Relaxed structures: Fm-3m TiN(100) on R-3m RbYS2(10-14)

12 cells of TiN(100) on 3 of RbYS2(10-14), with [011] along [20-2-1]; the film is strained by +1.4% and −0.5% in the plane and +0.0% along its normal. The learned potential PET-MAD placed the film on the substrate, for up to three pairs of terminations. DFT then relaxed up to 6 Å on each side of the interface, with the rest of the substrate held and the rest of the film rigid, and the same atoms of each slab alone.

The interface (72 N, 21 Rb, 42 S, 72 Ti and 21 Y atoms), relaxed in r2SCAN+rVV10:
228
Lattice="0 8.9362 0 -12.1425 0 0 0 0 44.8" pbc="T T F"
Rb -12.137 6.787 6.639
Rb -8.089 6.787 6.639
Rb -4.042 6.787 6.639
S -10.117 0.532 6.68
S -6.069 0.532 6.68
S -2.022 0.532 6.68
Y -8.095 2.256 7.115
Y -4.048 2.256 7.115
Y 0 2.256 7.115
S -10.117 4.167 7.104
S -6.07 4.167 7.104
S -2.022 4.167 7.104
S -8.094 2.355 9.754
S -4.047 2.355 9.754
S 0 2.355 9.754
Y -10.12 4.265 9.863
Y -6.072 4.265 9.863
Y -2.024 4.265 9.863
Rb -10.117 8.656 9.855
Rb -6.069 8.656 9.855
Rb -2.022 8.656 9.855
S -8.095 6.103 10.076
S -4.048 6.103 10.076
S 0 6.103 10.076
S -10.119 4.202 12.643
S -6.071 4.202 12.643
S -2.024 4.202 12.643
Rb -8.095 1.603 12.867
Rb -4.047 1.603 12.867
Rb 0 1.603 12.867
Y -8.095 6.071 12.867
Y -4.047 6.071 12.867
Y 0 6.071 12.867
S -10.119 7.941 13.091
S -6.071 7.941 13.091
S -2.024 7.941 13.091
S -8.095 6.035 15.631
S -4.047 6.035 15.631
S 0 6.035 15.631
Rb -10.119 3.437 15.855
Rb -6.071 3.437 15.855
Rb -2.024 3.437 15.855
Y -10.119 7.905 15.855
Y -6.071 7.905 15.855
Y -2.024 7.905 15.855
S -8.095 0.838 16.078
S -4.047 0.838 16.078
S 0 0.838 16.078
S -10.119 7.868 18.619
S -6.071 7.868 18.619
S -2.024 7.868 18.619
Y -8.095 0.802 18.842
Y -4.047 0.802 18.842
Y 0 0.802 18.842
Rb -8.095 5.27 18.842
Rb -4.047 5.27 18.842
Rb 0 5.27 18.842
S -10.119 2.671 19.066
S -6.071 2.671 19.066
S -2.024 2.671 19.066
S -12.141 0.772 21.618
S -8.087 0.759 21.595
S -4.053 0.76 21.596
Y -10.083 2.631 21.84
Y -6.07 2.644 21.829
Y -2.056 2.631 21.841
Rb -10.092 7.09 21.806
Rb -6.071 7.075 21.777
Rb -2.048 7.089 21.808
S -12.14 4.496 22.03
S -8.076 4.479 22.024
S -4.065 4.48 22.026
S -10.08 2.648 24.644
S -2.054 2.651 24.644
Rb -8.08 0.025 24.707
Rb -4.057 0.026 24.709
S -6.071 2.587 24.666
Y -12.135 4.51 24.688
Rb -12.139 0.047 24.752
Y -8.018 4.503 24.836
Y -4.123 4.503 24.836
S -6.071 6.365 24.888
S -10.035 6.289 24.951
S -2.099 6.284 24.956
N -7.669 4.464 27.303
N -4.497 4.464 27.306
N -7.628 1.463 27.523
N -4.54 1.462 27.525
Ti -6.083 2.9 27.497
Ti -6.082 6.041 27.462
N -7.636 7.484 27.543
N -4.532 7.484 27.545
N -10.667 1.46 27.609
N -1.504 1.46 27.612
Ti -9.203 2.933 27.618
Ti -2.967 2.933 27.625
N -10.701 4.458 27.551
N -1.473 4.458 27.561
Ti -9.226 6.013 27.575
Ti -2.944 6.012 27.582
N -10.679 7.499 27.65
Ti -6.084 0.003 27.73
Ti -0.017 5.998 27.748
N -1.493 7.5 27.654
Ti -9.132 0.004 27.776
Ti -3.038 0.004 27.779
Ti -0.014 0.005 27.832
Ti -0.016 2.95 27.752
Ti -7.595 4.481 29.542
Ti -4.576 4.481 29.545
N -9.113 2.994 29.638
N -6.085 2.997 29.579
N -3.057 2.994 29.641
N -6.085 5.949 29.585
N -9.116 5.95 29.641
N -3.054 5.95 29.644
N -9.106 0.002 29.712
N -6.085 0.001 29.672
N -3.064 0.003 29.715
Ti -10.626 1.508 29.75
Ti -7.599 1.534 29.671
Ti -4.571 1.534 29.674
N -0.013 2.991 29.703
Ti -10.615 4.475 29.689
Ti -1.554 4.475 29.692
N -0.013 5.953 29.707
Ti -7.6 7.396 29.67
Ti -4.57 7.397 29.673
N -0.013 0.003 29.761
Ti -1.543 1.508 29.752
Ti -10.621 7.432 29.75
Ti -1.548 7.432 29.753
Ti -9.108 2.987 31.746
Ti -6.085 2.988 31.722
Ti -3.061 2.986 31.748
Ti -6.085 5.952 31.729
Ti -9.111 0.005 31.774
Ti -6.085 0.004 31.753
Ti -3.059 0.005 31.775
Ti -0.013 0.007 31.802
N -10.634 1.495 31.832
N -7.597 1.497 31.795
N -4.573 1.497 31.796
N -1.534 1.495 31.833
Ti -0.013 2.984 31.779
N -10.632 4.471 31.805
N -7.596 4.471 31.755
N -4.573 4.471 31.756
N -1.537 4.471 31.807
Ti -9.109 5.954 31.752
Ti -3.06 5.954 31.753
Ti -0.013 5.958 31.779
N -10.634 7.449 31.833
N -7.597 7.445 31.795
N -4.572 7.445 31.796
N -1.535 7.449 31.834
N -9.118 0.003 33.88
N -6.083 0.003 33.88
N -3.047 0.003 33.88
N -0.011 0.003 33.88
Ti -10.639 1.494 33.908
Ti -7.603 1.494 33.908
Ti -4.567 1.494 33.908
Ti -1.532 1.494 33.908
N -9.118 2.982 33.88
N -6.083 2.982 33.88
N -3.047 2.982 33.88
N -0.011 2.982 33.88
Ti -10.639 4.472 33.908
Ti -7.603 4.472 33.908
Ti -4.567 4.472 33.908
Ti -1.532 4.472 33.908
N -9.118 5.961 33.88
N -6.083 5.961 33.88
N -3.047 5.961 33.88
N -0.011 5.961 33.88
Ti -10.639 7.451 33.908
Ti -7.603 7.451 33.908
Ti -4.567 7.451 33.908
Ti -1.532 7.451 33.908
Ti -9.12 0.003 35.985
Ti -6.084 0.003 35.985
Ti -3.049 0.003 35.985
Ti -0.013 0.003 35.985
N -10.636 1.492 36.005
N -7.6 1.492 36.005
N -4.564 1.492 36.005
N -1.529 1.492 36.005
Ti -9.12 2.981 35.985
Ti -6.084 2.981 35.985
Ti -3.049 2.981 35.985
Ti -0.013 2.981 35.985
N -10.636 4.471 36.005
N -7.6 4.471 36.005
N -4.564 4.471 36.005
N -1.529 4.471 36.005
Ti -9.12 5.96 35.985
Ti -6.084 5.96 35.985
Ti -3.049 5.96 35.985
Ti -0.013 5.96 35.985
N -10.636 7.45 36.005
N -7.6 7.45 36.005
N -4.564 7.45 36.005
N -1.529 7.45 36.005
Ti -10.636 1.492 37.981
Ti -7.6 1.492 37.981
Ti -4.564 1.492 37.981
Ti -1.529 1.492 37.981
Ti -10.636 4.47 37.981
Ti -7.6 4.47 37.981
Ti -4.564 4.47 37.981
Ti -1.529 4.47 37.981
Ti -10.636 7.449 37.981
Ti -7.6 7.449 37.981
Ti -4.564 7.449 37.981
Ti -1.529 7.449 37.981
N -9.116 0.004 38.158
N -6.08 0.004 38.158
N -3.045 0.004 38.158
N -0.009 0.004 38.158
N -9.116 2.983 38.158
N -6.08 2.983 38.158
N -3.045 2.983 38.158
N -0.009 2.983 38.158
N -9.116 5.962 38.158
N -6.08 5.962 38.158
N -3.045 5.962 38.158
N -0.009 5.962 38.158

The strained slab of Fm-3m TiN(100) alone (72 N and 72 Ti atoms), relaxed in r2SCAN+rVV10:
144
Lattice="0 8.9362 0 -12.1425 0 0 0 0 24" pbc="T T F"
N -10.638 1.495 6.688
N -7.603 1.495 6.688
N -4.567 1.495 6.688
N -1.532 1.495 6.688
N -10.638 4.474 6.688
N -7.603 4.474 6.688
N -4.567 4.474 6.688
N -1.532 4.474 6.688
N -10.638 7.453 6.688
N -7.603 7.453 6.688
N -4.567 7.453 6.688
N -1.532 7.453 6.688
Ti -9.121 0.006 6.855
Ti -6.085 0.006 6.855
Ti -3.05 0.006 6.855
Ti -0.014 0.006 6.855
Ti -9.121 2.985 6.855
Ti -6.085 2.984 6.855
Ti -3.049 2.984 6.855
Ti -0.014 2.985 6.855
Ti -9.121 5.963 6.855
Ti -6.085 5.963 6.855
Ti -3.049 5.963 6.855
Ti -0.014 5.963 6.855
N -9.12 0.006 8.827
N -6.085 0.006 8.827
N -3.049 0.006 8.826
N -0.014 0.006 8.827
N -9.12 2.985 8.827
N -6.085 2.985 8.827
N -3.049 2.985 8.826
N -0.014 2.985 8.827
N -9.12 5.963 8.827
N -6.085 5.963 8.827
N -3.049 5.963 8.827
N -0.014 5.963 8.827
Ti -10.638 1.495 8.862
Ti -7.603 1.495 8.862
Ti -4.567 1.496 8.862
Ti -1.531 1.495 8.862
Ti -10.639 4.474 8.862
Ti -7.603 4.474 8.862
Ti -4.567 4.474 8.862
Ti -1.532 4.474 8.862
Ti -10.639 7.453 8.862
Ti -7.602 7.453 8.862
Ti -4.567 7.453 8.862
Ti -1.531 7.453 8.862
Ti -9.12 0.006 10.916
Ti -6.084 0.005 10.916
Ti -3.049 0.006 10.915
Ti -0.014 0.006 10.916
Ti -9.12 2.985 10.916
Ti -6.085 2.985 10.916
Ti -3.049 2.985 10.915
Ti -0.013 2.985 10.916
Ti -9.12 5.963 10.916
Ti -6.084 5.963 10.915
Ti -3.049 5.963 10.915
Ti -0.014 5.963 10.915
N -10.638 1.495 10.971
N -7.602 1.495 10.971
N -4.567 1.495 10.971
N -1.531 1.495 10.971
N -10.638 4.474 10.971
N -7.602 4.474 10.971
N -4.567 4.474 10.971
N -1.531 4.474 10.971
N -10.638 7.453 10.971
N -7.603 7.453 10.971
N -4.566 7.453 10.971
N -1.531 7.453 10.971
N -9.119 0.006 13.043
N -6.083 0.006 13.043
N -3.048 0.006 13.043
N -0.012 0.006 13.043
N -9.119 2.985 13.043
N -6.083 2.985 13.043
N -3.048 2.985 13.043
N -0.012 2.985 13.043
N -9.119 5.963 13.043
N -6.083 5.963 13.043
N -3.048 5.963 13.043
N -0.012 5.963 13.043
Ti -10.639 1.496 13.071
Ti -7.604 1.496 13.071
Ti -4.568 1.496 13.071
Ti -1.532 1.496 13.071
Ti -10.639 4.475 13.071
Ti -7.604 4.475 13.071
Ti -4.568 4.475 13.071
Ti -1.532 4.475 13.071
Ti -10.639 7.454 13.071
Ti -7.604 7.454 13.071
Ti -4.568 7.454 13.071
Ti -1.532 7.454 13.071
Ti -9.121 0.005 15.148
Ti -6.085 0.005 15.148
Ti -3.049 0.005 15.148
Ti -0.014 0.005 15.148
Ti -9.121 2.984 15.148
Ti -6.085 2.984 15.148
Ti -3.049 2.984 15.148
Ti -0.014 2.984 15.148
Ti -9.121 5.963 15.148
Ti -6.085 5.963 15.148
Ti -3.049 5.963 15.148
Ti -0.014 5.963 15.148
N -10.636 1.495 15.168
N -7.601 1.495 15.168
N -4.565 1.495 15.168
N -1.53 1.495 15.168
N -10.636 4.473 15.168
N -7.601 4.473 15.168
N -4.565 4.473 15.168
N -1.53 4.473 15.168
N -10.636 7.452 15.168
N -7.601 7.452 15.168
N -4.565 7.452 15.168
N -1.53 7.452 15.168
Ti -10.636 1.494 17.144
Ti -7.601 1.494 17.144
Ti -4.565 1.494 17.144
Ti -1.529 1.494 17.144
Ti -10.636 4.473 17.144
Ti -7.601 4.473 17.144
Ti -4.565 4.473 17.144
Ti -1.529 4.473 17.144
Ti -10.636 7.452 17.144
Ti -7.601 7.452 17.144
Ti -4.565 7.452 17.144
Ti -1.529 7.452 17.144
N -9.117 0.006 17.322
N -6.081 0.006 17.322
N -3.046 0.006 17.322
N -0.01 0.006 17.322
N -9.117 2.985 17.322
N -6.081 2.985 17.322
N -3.046 2.985 17.322
N -0.01 2.985 17.322
N -9.117 5.964 17.322
N -6.081 5.964 17.322
N -3.046 5.964 17.322
N -0.01 5.964 17.322
